Relaxed structures: LaZrN2

Biaxial strain was applied to LaZrN2 in the (0001) plane. Positive strain is tensile. Indices refer to the conventional cell of the ordered crystal (R-3m). The atoms and the rest of the lattice relaxed, so that the only stress is the imposed one.

LaZrN2 (R-3m), relaxed in PBEsol (Quantum ESPRESSO):
{"group": "R-3m", "cell": {"a": 3.358, "c": 17.52}, "sites": [["La", "3a", 0, 0, 0], ["N", "6c", 0, 0, 0.2354], ["Zr", "3b", 0, 0, 0.5]]}

LaZrN2 (R-3m), relaxed in rev-vdW-DF2 (VASP):
{"group": "R-3m", "cell": {"a": 3.382, "c": 17.591}, "sites": [["La", "3a", 0, 0, 0], ["N", "6c", 0, 0, 0.2356], ["Zr", "3b", 0, 0, 0.5]]}

LaZrN2 (R-3m), relaxed in SG4 (VASP):
{"group": "R-3m", "cell": {"a": 3.352, "c": 17.488}, "sites": [["La", "3a", 0, 0, 0], ["N", "6c", 0, 0, 0.2357], ["Zr", "3b", 0, 0, 0.5]]}

LaZrN2 (R-3m), +0.75% biaxial strain in the (0001) plane, relaxed in r2SCAN (VASP):
{"group": "R-3m", "cell": {"a": 3.413, "c": 17.556}, "sites": [["La", "3a", 0, 0, 0], ["N", "6c", 0, 0, 0.2354], ["Zr", "3b", 0, 0, 0.5]]}

LaZrN2 (R-3m), +0.75% biaxial strain in the (0001) plane, relaxed in PBEsol (Quantum ESPRESSO):
{"group": "R-3m", "cell": {"a": 3.383, "c": 17.425}, "sites": [["La", "3a", 0, 0, 0], ["N", "6c", 0, 0, 0.2355], ["Zr", "3b", 0, 0, 0.5]]}

LaZrN2 (R-3m), +0.75% biaxial strain in the (0001) plane, relaxed in rev-vdW-DF2 (VASP):
{"group": "R-3m", "cell": {"a": 3.407, "c": 17.496}, "sites": [["La", "3a", 0, 0, 0], ["N", "6c", 0, 0, 0.2357], ["Zr", "3b", 0, 0, 0.5]]}

LaZrN2 (R-3m), +0.75% biaxial strain in the (0001) plane, relaxed in SG4 (VASP):
{"group": "R-3m", "cell": {"a": 3.377, "c": 17.394}, "sites": [["La", "3a", 0, 0, 0], ["N", "6c", 0, 0, 0.2358], ["Zr", "3b", 0, 0, 0.5]]}

LaZrN2 (R-3m), +1.5% biaxial strain in the (0001) plane, relaxed in r2SCAN (VASP):
{"group": "R-3m", "cell": {"a": 3.438, "c": 17.462}, "sites": [["La", "3a", 0, 0, 0], ["N", "6c", 0, 0, 0.2355], ["Zr", "3b", 0, 0, 0.5]]}

LaZrN2 (R-3m), +1.5% biaxial strain in the (0001) plane, relaxed in PBEsol (Quantum ESPRESSO):
{"group": "R-3m", "cell": {"a": 3.408, "c": 17.331}, "sites": [["La", "3a", 0, 0, 0], ["N", "6c", 0, 0, 0.2357], ["Zr", "3b", 0, 0, 0.5]]}

LaZrN2 (R-3m), +1.5% biaxial strain in the (0001) plane, relaxed in rev-vdW-DF2 (VASP):
{"group": "R-3m", "cell": {"a": 3.432, "c": 17.402}, "sites": [["La", "3a", 0, 0, 0], ["N", "6c", 0, 0, 0.2358], ["Zr", "3b", 0, 0, 0.5]]}

LaZrN2 (R-3m), +1.5% biaxial strain in the (0001) plane, relaxed in SG4 (VASP):
{"group": "R-3m", "cell": {"a": 3.403, "c": 17.301}, "sites": [["La", "3a", 0, 0, 0], ["N", "6c", 0, 0, 0.2359], ["Zr", "3b", 0, 0, 0.5]]}

LaZrN2 (R-3m), +2.25% biaxial strain in the (0001) plane, relaxed in r2SCAN (VASP):
{"group": "R-3m", "cell": {"a": 3.463, "c": 17.37}, "sites": [["La", "3a", 0, 0, 0], ["N", "6c", 0, 0, 0.2357], ["Zr", "3b", 0, 0, 0.5]]}

LaZrN2 (R-3m), +2.25% biaxial strain in the (0001) plane, relaxed in PBEsol (Quantum ESPRESSO):
{"group": "R-3m", "cell": {"a": 3.433, "c": 17.237}, "sites": [["La", "3a", 0, 0, 0], ["N", "6c", 0, 0, 0.2358], ["Zr", "3b", 0, 0, 0.5]]}

LaZrN2 (R-3m), +2.25% biaxial strain in the (0001) plane, relaxed in rev-vdW-DF2 (VASP):
{"group": "R-3m", "cell": {"a": 3.458, "c": 17.309}, "sites": [["La", "3a", 0, 0, 0], ["N", "6c", 0, 0, 0.2359], ["Zr", "3b", 0, 0, 0.5]]}

LaZrN2 (R-3m), +2.25% biaxial strain in the (0001) plane, relaxed in SG4 (VASP):
{"group": "R-3m", "cell": {"a": 3.428, "c": 17.208}, "sites": [["La", "3a", 0, 0, 0], ["N", "6c", 0, 0, 0.236], ["Zr", "3b", 0, 0, 0.5]]}

LaZrN2 (R-3m), +2.25% biaxial strain in the (0001) plane, other dimensions held, relaxed in r2SCAN (VASP):
{"group": "R-3m", "cell": {"a": 3.463, "c": 17.652}, "sites": [["La", "3a", 0, 0, 0], ["N", "6c", 0, 0, 0.2354], ["Zr", "3b", 0, 0, 0.5]]}

LaZrN2 (R-3m), +2.25% biaxial strain in the (0001) plane, other dimensions held, relaxed in PBEsol (Quantum ESPRESSO):
{"group": "R-3m", "cell": {"a": 3.433, "c": 17.52}, "sites": [["La", "3a", 0, 0, 0], ["N", "6c", 0, 0, 0.2355], ["Zr", "3b", 0, 0, 0.5]]}

LaZrN2 (R-3m), +2.25% biaxial strain in the (0001) plane, other dimensions held, relaxed in rev-vdW-DF2 (VASP):
{"group": "R-3m", "cell": {"a": 3.458, "c": 17.591}, "sites": [["La", "3a", 0, 0, 0], ["N", "6c", 0, 0, 0.2357], ["Zr", "3b", 0, 0, 0.5]]}

LaZrN2 (R-3m), +2.25% biaxial strain in the (0001) plane, other dimensions held, relaxed in SG4 (VASP):
{"group": "R-3m", "cell": {"a": 3.428, "c": 17.488}, "sites": [["La", "3a", 0, 0, 0], ["N", "6c", 0, 0, 0.2358], ["Zr", "3b", 0, 0, 0.5]]}
